Relaxed structures: Fm-3m TaC(100) on I41/amd BaCu2O2(112)

10 cells of TaC(100) on 2 of BaCu2O2(112), with [011] along [11-1]; the film is strained by +2.2% and +2.0% in the plane and −0.4% along its normal. The learned potential PET-MAD placed the film on the substrate, for up to three pairs of terminations. DFT then relaxed up to 6 Å on each side of the interface, with the rest of the substrate held and the rest of the film rigid, and the same atoms of each slab alone.

The interface (24 Ba, 60 C, 48 Cu, 48 O and 60 Ta atoms), relaxed in r2SCAN+rVV10:
240
Lattice="6.4295 0 0 0 16.1014 0 0 0 44.8" pbc="T T F"
Cu 0.6 4.772 6.697
Cu 0.6 12.823 6.697
O 2.097 3.774 6.756
O 5.758 6.007 6.838
O 2.097 11.825 6.756
O 5.758 14.058 6.838
Ba 3.591 5.542 7.855
Ba 3.591 13.593 7.855
Ba 0.251 7.869 8.124
Ba 0.251 15.92 8.124
Cu 1.831 2.728 8.173
Cu 1.831 10.779 8.173
Cu 6.06 3.548 8.426
Cu 6.06 11.598 8.426
O 1.629 1.827 9.742
O 4.72 7.975 9.733
O 1.629 9.878 9.742
O 4.72 16.026 9.733
Cu 3.141 0.823 9.758
O 4.842 3.99 9.767
O 1.451 6.064 9.812
Cu 3.141 8.874 9.758
O 4.842 12.041 9.767
O 1.451 14.114 9.812
Cu 6.22 5.235 10.144
Cu 6.22 13.285 10.144
Cu 4.451 6.958 11.241
Cu 4.451 15.009 11.241
Ba 5.963 1.958 11.289
Ba 2.744 4.033 11.258
Cu 1.253 7.082 11.299
Ba 5.963 10.009 11.289
Ba 2.744 12.083 11.258
Cu 1.253 15.133 11.299
O 0.904 0 12.8
O 4.119 6.038 12.8
O 0.904 8.051 12.8
O 4.119 14.089 12.8
Cu 2.431 1.006 12.865
O 3.958 2.013 12.93
O 0.743 4.025 12.93
Cu 5.646 5.032 12.865
Cu 2.431 9.057 12.865
O 3.958 10.063 12.93
O 0.743 12.076 12.93
Cu 5.646 13.082 12.865
Ba 5.298 0 14.434
Cu 0.476 3.019 14.434
Cu 3.691 3.019 14.434
Ba 2.084 6.038 14.434
Ba 5.298 8.051 14.434
Cu 0.476 11.07 14.434
Cu 3.691 11.07 14.434
Ba 2.084 14.089 14.434
O 0.21 2.013 15.939
O 3.425 4.025 15.939
O 0.21 10.063 15.939
O 3.425 12.076 15.939
Cu 1.737 1.006 16.004
Cu 4.951 5.032 16.004
Cu 1.737 9.057 16.004
Cu 4.951 13.082 16.004
O 3.263 0 16.069
O 0.048 6.038 16.069
O 3.263 8.051 16.069
O 0.048 14.089 16.069
Ba 4.604 2.013 17.573
Ba 1.389 4.025 17.573
Cu 2.997 7.044 17.573
Cu 6.211 7.044 17.573
Ba 4.604 10.063 17.573
Ba 1.389 12.076 17.573
Cu 2.997 15.095 17.573
Cu 6.211 15.095 17.573
O 5.945 0 19.078
Cu 1.042 1.006 19.142
Cu 4.257 5.032 19.142
O 2.73 6.038 19.078
O 5.945 8.051 19.078
Cu 1.042 9.057 19.142
Cu 4.257 13.082 19.142
O 2.73 14.089 19.078
O 2.569 2.013 19.207
O 5.783 4.025 19.207
O 2.569 10.063 19.207
O 5.783 12.076 19.207
Cu 5.608 2.929 20.643
Ba 3.893 16.081 20.628
Cu 2.169 3.016 20.684
Ba 3.889 8.049 20.698
Cu 5.607 11.028 20.695
Cu 2.288 11.081 20.707
Ba 0.656 14.095 20.706
Ba 0.692 6.036 20.787
O 5.349 1.85 22.088
Cu 0.435 0.832 22.154
O 1.882 4.057 22.186
O 5.337 10.024 22.184
O 1.978 12.12 22.17
Cu 3.532 4.846 22.253
O 1.943 15.928 22.274
O 5.207 5.493 22.404
O 1.892 7.9 22.392
Cu 0.402 8.986 22.371
Cu 3.43 13.185 22.391
O 4.904 14.257 22.475
Ba 3.11 2.006 23.55
Cu 5.072 6.718 23.71
Ba 3.28 9.842 23.842
Ba 6.355 12.385 23.815
Cu 4.785 15.481 23.849
Ba 6.34 3.514 23.909
Cu 2.137 14.843 23.909
Cu 1.468 7.328 24.206
O 4.819 0.916 24.948
O 4.693 7.974 24.938
O 1.236 1.412 24.976
O 1.337 10.81 25.001
Cu 0.109 9.051 25.102
Cu 0.343 15.662 25.162
Ta 4.639 1.283 26.916
Ta 1.45 1.413 26.883
C 3.095 2.939 26.895
Ta 4.646 7.69 26.891
Ta 1.5 11.01 26.9
C 3.111 12.565 26.931
C 6.283 12.57 26.949
C 6.276 2.966 26.966
C 3.094 6.123 26.958
C 6.276 6.105 26.96
Ta 1.477 7.666 27.019
C 3.104 9.367 26.983
C 6.259 9.37 27.041
Ta 1.551 14.177 27.008
C 3.101 15.778 26.987
Ta 4.704 14.156 27.138
C 6.271 15.782 27.053
Ta 4.691 4.542 27.171
Ta 1.494 4.558 27.166
Ta 4.681 10.963 27.177
C 1.479 1.31 29.16
C 4.696 1.297 29.171
Ta 3.043 2.84 29.236
Ta 6.34 2.841 29.228
C 1.478 4.526 29.192
C 4.695 4.524 29.199
Ta 6.324 6.208 29.242
C 1.477 7.739 29.16
C 4.69 7.749 29.181
Ta 3.02 9.306 29.213
Ta 6.363 9.308 29.205
C 1.484 10.948 29.183
C 4.701 10.957 29.204
Ta 3.031 12.575 29.243
Ta 6.395 12.573 29.223
C 1.495 14.198 29.159
C 4.709 14.185 29.178
Ta 6.392 15.84 29.199
Ta 3.024 15.855 29.211
Ta 3.059 6.207 29.252
Ta 1.488 1.323 31.401
Ta 4.699 1.314 31.389
C 3.1 2.917 31.427
C 6.293 2.921 31.428
Ta 1.487 4.528 31.367
Ta 4.69 4.521 31.385
C 3.098 6.129 31.437
C 6.292 6.126 31.431
Ta 1.478 7.74 31.389
Ta 4.689 7.716 31.405
C 3.098 9.358 31.428
C 6.296 9.361 31.424
Ta 1.491 11.007 31.396
Ta 4.702 10.976 31.384
C 3.101 12.574 31.435
C 6.3 12.576 31.428
Ta 1.484 14.163 31.378
Ta 4.694 14.159 31.367
C 3.102 15.795 31.423
C 6.293 15.794 31.422
C 1.482 1.304 33.627
C 4.697 1.304 33.627
Ta 3.089 2.914 33.627
Ta 6.304 2.914 33.627
C 1.482 4.524 33.627
C 4.697 4.524 33.627
Ta 3.089 6.134 33.627
Ta 6.304 6.134 33.627
C 1.482 7.744 33.627
C 4.697 7.744 33.627
Ta 3.089 9.354 33.627
Ta 6.304 9.354 33.627
C 1.482 10.964 33.627
C 4.697 10.964 33.627
Ta 3.089 12.575 33.627
Ta 6.304 12.575 33.627
C 1.482 14.185 33.627
C 4.697 14.185 33.627
Ta 3.089 15.795 33.627
Ta 6.304 15.795 33.627
Ta 1.483 1.302 35.79
Ta 4.698 1.302 35.79
Ta 1.483 4.523 35.79
Ta 4.698 4.523 35.79
Ta 1.483 7.743 35.79
Ta 4.698 7.743 35.79
Ta 1.483 10.963 35.79
Ta 4.698 10.963 35.79
Ta 1.483 14.184 35.79
Ta 4.698 14.184 35.79
C 3.091 2.913 35.861
C 6.306 2.913 35.861
C 3.091 6.134 35.861
C 6.306 6.134 35.861
C 3.091 9.354 35.861
C 6.306 9.354 35.861
C 3.091 12.574 35.861
C 6.306 12.574 35.861
C 3.091 15.795 35.861
C 6.306 15.795 35.861
Ta 3.094 2.917 37.908
Ta 6.309 2.917 37.908
Ta 3.094 6.137 37.908
Ta 6.309 6.137 37.908
Ta 3.094 9.357 37.908
Ta 6.309 9.357 37.908
Ta 3.094 12.578 37.908
Ta 6.309 12.578 37.908
Ta 3.094 15.798 37.908
Ta 6.309 15.798 37.908
C 1.486 1.305 38.118
C 4.701 1.305 38.118
C 1.486 4.525 38.118
C 4.701 4.525 38.118
C 1.486 7.745 38.118
C 4.701 7.745 38.118
C 1.486 10.966 38.118
C 4.701 10.966 38.118
C 1.486 14.186 38.118
C 4.701 14.186 38.118

The strained slab of Fm-3m TaC(100) alone (60 C and 60 Ta atoms), relaxed in r2SCAN+rVV10:
120
Lattice="6.4295 0 0 0 16.1014 0 0 0 25.6" pbc="T T F"
C 3.034 2.901 7.22
C 6.248 2.901 7.22
C 3.034 6.121 7.22
C 6.248 6.121 7.22
C 3.034 9.341 7.22
C 6.248 9.341 7.22
C 3.034 12.562 7.22
C 6.248 12.562 7.22
C 3.034 15.782 7.22
C 6.248 15.782 7.22
Ta 1.426 1.291 7.406
Ta 4.641 1.291 7.406
Ta 1.426 4.511 7.406
Ta 4.641 4.511 7.406
Ta 1.426 7.731 7.406
Ta 4.641 7.731 7.406
Ta 1.426 10.952 7.406
Ta 4.641 10.952 7.406
Ta 1.426 14.172 7.406
Ta 4.641 14.172 7.406
C 1.426 1.291 9.462
C 4.641 1.291 9.462
Ta 3.034 2.901 9.518
Ta 6.248 2.901 9.518
C 1.426 4.511 9.462
C 4.641 4.511 9.462
Ta 3.034 6.121 9.518
Ta 6.248 6.121 9.518
C 1.426 7.731 9.462
C 4.641 7.731 9.462
Ta 3.034 9.341 9.518
Ta 6.248 9.341 9.518
C 1.426 10.951 9.462
C 4.641 10.951 9.462
Ta 3.034 12.562 9.518
Ta 6.248 12.562 9.518
C 1.426 14.172 9.462
C 4.641 14.172 9.462
Ta 3.034 15.782 9.518
Ta 6.248 15.782 9.518
Ta 1.427 1.292 11.665
Ta 4.641 1.292 11.665
C 3.034 2.903 11.71
C 6.249 2.903 11.71
Ta 1.427 4.513 11.665
Ta 4.641 4.513 11.665
C 3.034 6.123 11.71
C 6.249 6.123 11.71
Ta 1.427 7.733 11.665
Ta 4.641 7.733 11.665
C 3.034 9.343 11.71
C 6.249 9.343 11.71
Ta 1.427 10.953 11.665
Ta 4.641 10.953 11.665
C 3.034 12.563 11.71
C 6.249 12.563 11.71
Ta 1.427 14.173 11.665
Ta 4.641 14.173 11.665
C 3.034 15.784 11.71
C 6.249 15.784 11.71
C 1.427 1.291 13.903
C 4.641 1.291 13.903
Ta 3.034 2.901 13.903
Ta 6.249 2.901 13.903
C 1.427 4.511 13.903
C 4.641 4.511 13.903
Ta 3.034 6.121 13.903
Ta 6.249 6.121 13.903
C 1.427 7.731 13.903
C 4.641 7.731 13.903
Ta 3.034 9.342 13.903
Ta 6.249 9.342 13.903
C 1.427 10.952 13.903
C 4.641 10.952 13.903
Ta 3.034 12.562 13.903
Ta 6.249 12.562 13.903
C 1.427 14.172 13.903
C 4.641 14.172 13.903
Ta 3.034 15.782 13.903
Ta 6.249 15.782 13.903
Ta 1.428 1.29 16.066
Ta 4.643 1.29 16.066
C 3.036 2.901 16.138
C 6.25 2.901 16.138
Ta 1.428 4.51 16.066
Ta 4.643 4.51 16.066
C 3.036 6.121 16.138
C 6.25 6.121 16.138
Ta 1.428 7.73 16.066
Ta 4.643 7.73 16.066
C 3.036 9.341 16.138
C 6.25 9.341 16.138
Ta 1.428 10.951 16.066
Ta 4.643 10.951 16.066
C 3.036 12.562 16.138
C 6.25 12.562 16.138
Ta 1.428 14.171 16.066
Ta 4.643 14.171 16.066
C 3.036 15.782 16.138
C 6.25 15.782 16.138
Ta 3.038 2.904 18.184
Ta 6.253 2.904 18.184
Ta 3.038 6.124 18.184
Ta 6.253 6.124 18.184
Ta 3.038 9.345 18.184
Ta 6.253 9.345 18.184
Ta 3.038 12.565 18.184
Ta 6.253 12.565 18.184
Ta 3.038 15.785 18.184
Ta 6.253 15.785 18.184
C 1.431 1.292 18.394
C 4.645 1.292 18.394
C 1.431 4.512 18.394
C 4.645 4.512 18.394
C 1.431 7.732 18.394
C 4.645 7.732 18.394
C 1.431 10.953 18.394
C 4.645 10.953 18.394
C 1.431 14.173 18.394
C 4.645 14.173 18.394
